Relaxed structures from a DFT study of O2 adsorbed on bare amorphous InGaZnO4

They can include metastable forms and reference structures, such as a clean host or a free molecule. Learned potentials proposed many of the starting structures, and made any amorphous part.

A slab (Ga12H6In12O53Zn12, net moment 2 μB), relaxed in r2SCAN+rVV10 with the first 49 atoms held:
95
Lattice="10.829 0 0 0.3179 10.7511 0 0 0 28" pbc="T T F"
H 6.159 1.301 5.038
H 9.985 6.903 5
O 6.706 1.677 5.732
H 1.831 8.44 5.737
O 10.09 6.826 5.95
H 6.772 5.285 6.134
O 8.868 9.608 6.05
O 2.513 8.651 6.381
H 3.297 10.146 6.561
Zn 3.717 7.121 6.902
Zn 6.086 3.032 7.03
O 6.423 4.947 6.963
O 2.601 5.678 7.016
In 7.698 0.346 7.124
Zn 0.766 6.134 7.088
Ga 9.493 8.29 7.071
O 3.888 10.652 7.162
O 5.386 7.717 7.442
O 4.489 2.702 8.114
O 0.259 7.92 8.051
O 1.716 3.176 8.243
Zn 1.709 9.127 8.236
Ga 4.83 9.322 8.173
O 7.258 2.042 8.269
In 2.622 1.39 8.402
H 9.552 5.044 8.396
O 10.501 5.272 8.447
O 8.415 7.617 8.45
O 6.345 10.305 8.376
In 3.377 4.463 8.578
In 6.727 6.307 8.645
O 9.246 10.389 8.787
O 0.994 0.127 8.881
O 3.435 8.629 9.243
In 5.629 1.426 9.6
O 8.09 4.944 9.619
O 4.987 5.459 9.582
Ga 10.218 0.599 9.681
O 9.913 2.411 9.734
Zn 8.079 2.971 9.749
In 10.23 7.105 9.838
In 7.68 9.351 9.783
In 0.573 3.853 9.89
O 3.678 0.929 10.12
O 2.184 5.177 10.183
Zn 4.381 7.154 10.381
O 6.287 7.765 10.385
O 6.467 2.804 10.964
Zn 2.419 8.977 10.968
O 6.562 0.066 11.005
O 0.614 8.413 10.982
O 10.431 5.526 11.19
O 8.835 8.293 11.178
Zn 5.691 4.553 11.29
O 1.505 2.469 11.419
Ga 8.695 5.002 11.421
O 9.991 0.291 11.531
Ga 2.922 1.266 11.794
O 3.23 7.311 11.915
Ga 7.112 7.513 12.12
Ga 10.216 9.25 12.069
In 2.364 5.39 12.227
O 7.148 5.661 12.159
O 9.022 3.419 12.302
O 2.864 10.262 12.289
In 10.66 2.045 12.632
O 4.257 4.57 12.6
In 6.387 1.174 12.675
O 4.345 1.686 12.897
O 5.779 8.382 13.245
Zn 3.889 8.472 13.355
O 8.343 7.823 13.552
O 1.207 4.711 13.81
O 6.533 2.894 13.927
Ga 4.692 3.29 13.851
O 10.674 9.582 13.857
O 1.36 1.498 14.028
Ga 8.27 3.389 14.028
Zn 1.881 10.409 14.006
O 7.456 10.625 14.223
O 9.376 1.942 14.372
Zn 9.01 0.109 14.471
Ga 7.027 8.875 14.532
O 2.509 8.734 14.665
O 8.849 4.949 14.831
Zn 0.82 8.045 14.822
Ga 8.584 6.804 15.092
In 1.949 3.082 15.232
Ga 10.741 5.038 15.164
O 3.898 3.33 15.436
O 10.439 6.845 15.478
O 7.415 7.861 15.997
O 0.479 3.849 16.355
O 9.67 10.252 16.749
O 10.717 9.721 17.033

A slab (Ga12H6In12O53Zn12, net moment 2 μB), relaxed in r2SCAN+rVV10 with the first 49 atoms held:
95
Lattice="10.829 0 0 0.3179 10.7511 0 0 0 28" pbc="T T F"
H 6.159 1.301 5.038
H 9.985 6.903 5
O 6.706 1.677 5.732
H 1.831 8.44 5.737
O 10.09 6.826 5.95
H 6.772 5.285 6.134
O 8.868 9.608 6.05
O 2.513 8.651 6.381
H 3.297 10.146 6.561
Zn 3.717 7.121 6.902
Zn 6.086 3.032 7.03
O 6.423 4.947 6.963
O 2.601 5.678 7.016
In 7.698 0.346 7.124
Zn 0.766 6.134 7.088
Ga 9.493 8.29 7.071
O 3.888 10.652 7.162
O 5.386 7.717 7.442
O 4.489 2.702 8.114
O 0.259 7.92 8.051
O 1.716 3.176 8.243
Zn 1.709 9.127 8.236
Ga 4.83 9.322 8.173
O 7.258 2.042 8.269
In 2.622 1.39 8.402
H 9.552 5.044 8.396
O 10.501 5.272 8.447
O 8.415 7.617 8.45
O 6.345 10.305 8.376
In 3.377 4.463 8.578
In 6.727 6.307 8.645
O 9.246 10.389 8.787
O 0.994 0.127 8.881
O 3.435 8.629 9.243
In 5.629 1.426 9.6
O 8.09 4.944 9.619
O 4.987 5.459 9.582
Ga 10.218 0.599 9.681
O 9.913 2.411 9.734
Zn 8.079 2.971 9.749
In 10.23 7.105 9.838
In 7.68 9.351 9.783
In 0.573 3.853 9.89
O 3.678 0.929 10.12
O 2.184 5.177 10.183
Zn 4.381 7.154 10.381
O 6.287 7.765 10.385
O 6.467 2.804 10.964
Zn 2.419 8.977 10.968
O 6.563 0.066 11.006
O 0.613 8.414 10.981
O 10.431 5.526 11.19
O 8.835 8.293 11.179
Zn 5.691 4.552 11.29
O 1.505 2.469 11.419
Ga 8.695 5.002 11.421
O 9.99 0.291 11.531
Ga 2.923 1.267 11.795
O 3.23 7.311 11.915
Ga 7.112 7.513 12.118
Ga 10.216 9.251 12.069
In 2.365 5.39 12.227
O 7.148 5.661 12.159
O 9.023 3.42 12.302
O 2.866 10.262 12.289
In 10.659 2.043 12.632
O 4.257 4.569 12.601
In 6.392 1.173 12.677
O 4.348 1.685 12.897
O 5.779 8.384 13.242
Zn 3.888 8.474 13.354
O 8.343 7.822 13.552
O 1.207 4.715 13.812
O 6.534 2.894 13.929
Ga 4.692 3.289 13.851
O 10.678 9.582 13.855
O 1.363 1.499 14.025
Ga 8.272 3.389 14.029
Zn 1.881 10.409 14.005
O 7.46 10.627 14.228
O 9.377 1.942 14.373
Zn 9.019 0.106 14.487
Ga 7.027 8.876 14.527
O 2.508 8.733 14.664
O 8.849 4.951 14.833
Zn 0.818 8.044 14.815
Ga 8.585 6.807 15.094
In 1.948 3.082 15.231
Ga 10.741 5.041 15.165
O 3.898 3.328 15.436
O 10.439 6.849 15.481
O 7.413 7.865 15.996
O 0.48 3.851 16.357
O 9.649 10.21 16.716
O 8.787 10.297 17.555

A slab (Ga12H6In12O53Zn12, net moment 2 μB), relaxed in r2SCAN+rVV10 with the first 49 atoms held:
95
Lattice="10.829 0 0 0.3179 10.7511 0 0 0 28" pbc="T T F"
H 6.159 1.301 5.038
H 9.985 6.903 5
O 6.706 1.677 5.732
H 1.831 8.44 5.737
O 10.09 6.826 5.95
H 6.772 5.285 6.134
O 8.868 9.608 6.05
O 2.513 8.651 6.381
H 3.297 10.146 6.561
Zn 3.717 7.121 6.902
Zn 6.086 3.032 7.03
O 6.423 4.947 6.963
O 2.601 5.678 7.016
In 7.698 0.346 7.124
Zn 0.766 6.134 7.088
Ga 9.493 8.29 7.071
O 3.888 10.652 7.162
O 5.386 7.717 7.442
O 4.489 2.702 8.114
O 0.259 7.92 8.051
O 1.716 3.176 8.243
Zn 1.709 9.127 8.236
Ga 4.83 9.322 8.173
O 7.258 2.042 8.269
In 2.622 1.39 8.402
H 9.552 5.044 8.396
O 10.501 5.272 8.447
O 8.415 7.617 8.45
O 6.345 10.305 8.376
In 3.377 4.463 8.578
In 6.727 6.307 8.645
O 9.246 10.389 8.787
O 0.994 0.127 8.881
O 3.435 8.629 9.243
In 5.629 1.426 9.6
O 8.09 4.944 9.619
O 4.987 5.459 9.582
Ga 10.218 0.599 9.681
O 9.913 2.411 9.734
Zn 8.079 2.971 9.749
In 10.23 7.105 9.838
In 7.68 9.351 9.783
In 0.573 3.853 9.89
O 3.678 0.929 10.12
O 2.184 5.177 10.183
Zn 4.381 7.154 10.381
O 6.287 7.765 10.385
O 6.467 2.804 10.964
Zn 2.419 8.977 10.968
O 6.563 0.067 11.004
O 0.614 8.411 10.984
O 10.431 5.525 11.19
O 8.836 8.292 11.177
Zn 5.694 4.555 11.29
O 1.506 2.471 11.415
Ga 8.695 5.003 11.422
O 9.992 0.291 11.535
Ga 2.92 1.266 11.794
O 3.226 7.309 11.912
Ga 7.111 7.518 12.124
Ga 10.216 9.246 12.069
In 2.363 5.387 12.226
O 7.15 5.665 12.16
O 9.021 3.418 12.3
O 2.862 10.263 12.289
In 10.665 2.053 12.631
O 4.26 4.576 12.601
In 6.382 1.176 12.672
O 4.343 1.693 12.893
O 5.773 8.385 13.238
Zn 3.886 8.459 13.356
O 8.337 7.839 13.556
O 1.202 4.707 13.806
O 6.531 2.891 13.93
Ga 4.692 3.296 13.851
O 10.675 9.584 13.863
O 1.369 1.501 14.021
Ga 8.269 3.387 14.028
Zn 1.885 10.41 14.009
O 7.453 10.625 14.218
Zn 9.003 0.109 14.408
O 9.378 1.939 14.371
Ga 7.001 8.876 14.546
O 2.501 8.726 14.658
O 8.846 4.95 14.823
Zn 0.816 8.034 14.814
Ga 8.577 6.807 15.089
In 1.947 3.083 15.234
Ga 10.735 5.037 15.16
O 3.897 3.335 15.435
O 10.432 6.845 15.471
O 4.136 0.172 15.675
O 7.39 7.839 15.992
O 5.04 9.921 16.005
O 0.476 3.852 16.353

A slab (Ga12H6In12O53Zn12, net moment 2 μB), relaxed in r2SCAN+rVV10 with the first 49 atoms held:
95
Lattice="10.829 0 0 0.3179 10.7511 0 0 0 28" pbc="T T F"
H 6.16 1.3 5.04
H 9.98 6.9 5
O 6.71 1.68 5.73
H 1.83 8.44 5.74
O 10.09 6.83 5.95
H 6.77 5.28 6.13
O 8.87 9.61 6.05
O 2.51 8.65 6.38
H 3.3 10.15 6.56
Zn 3.72 7.12 6.9
Zn 6.09 3.03 7.03
O 6.42 4.95 6.96
O 2.6 5.68 7.02
In 7.7 0.35 7.12
Zn 0.77 6.13 7.09
Ga 9.49 8.29 7.07
O 3.89 10.65 7.16
O 5.39 7.72 7.44
O 0.26 7.92 8.05
O 4.49 2.7 8.11
O 1.72 3.18 8.24
Zn 1.71 9.13 8.24
Ga 4.83 9.32 8.17
O 7.26 2.04 8.27
In 2.62 1.39 8.4
H 9.55 5.04 8.4
O 10.5 5.27 8.45
O 8.41 7.62 8.45
O 6.34 10.3 8.38
In 3.38 4.46 8.58
In 6.73 6.31 8.64
O 9.25 10.39 8.79
O 0.99 0.13 8.88
O 3.44 8.63 9.24
In 5.63 1.43 9.6
O 8.09 4.94 9.62
O 4.99 5.46 9.58
Ga 10.22 0.6 9.68
O 9.91 2.41 9.73
Zn 8.08 2.97 9.75
In 10.23 7.1 9.84
In 7.68 9.35 9.78
In 0.57 3.85 9.89
O 3.68 0.93 10.12
O 2.18 5.18 10.18
Zn 4.38 7.15 10.38
O 6.29 7.76 10.38
O 6.47 2.8 10.96
Zn 2.42 8.98 10.97
O 6.567 0.066 11.004
O 0.616 8.407 10.984
O 10.43 5.522 11.194
O 8.837 8.292 11.176
Zn 5.693 4.55 11.288
O 1.504 2.478 11.416
Ga 8.693 5 11.424
O 9.994 0.291 11.534
Ga 2.917 1.27 11.789
O 3.229 7.308 11.915
Ga 7.111 7.514 12.116
Ga 10.218 9.247 12.066
In 2.363 5.386 12.223
O 7.147 5.661 12.16
O 9.021 3.416 12.303
O 2.844 10.274 12.281
In 10.662 2.05 12.632
O 4.254 4.558 12.594
In 6.38 1.167 12.675
O 4.342 1.681 12.892
O 5.774 8.389 13.231
Zn 3.885 8.438 13.376
O 8.339 7.827 13.552
Ga 4.688 3.281 13.848
O 1.214 4.718 13.817
O 6.531 2.89 13.922
O 10.664 9.585 13.862
O 1.36 1.51 14.025
Ga 8.268 3.384 14.03
Zn 1.883 10.423 14.004
O 7.442 10.62 14.233
Zn 8.995 0.107 14.415
O 9.372 1.935 14.373
Ga 7.012 8.865 14.532
O 2.494 8.748 14.661
O 8.851 4.946 14.826
Zn 0.812 8.048 14.822
Ga 8.574 6.799 15.089
In 1.948 3.084 15.243
Ga 10.743 5.045 15.165
O 4.258 6.396 15.272
O 3.903 3.295 15.438
O 10.43 6.851 15.474
O 7.376 7.829 15.986
O 3.395 6.249 16.101
O 0.482 3.861 16.361
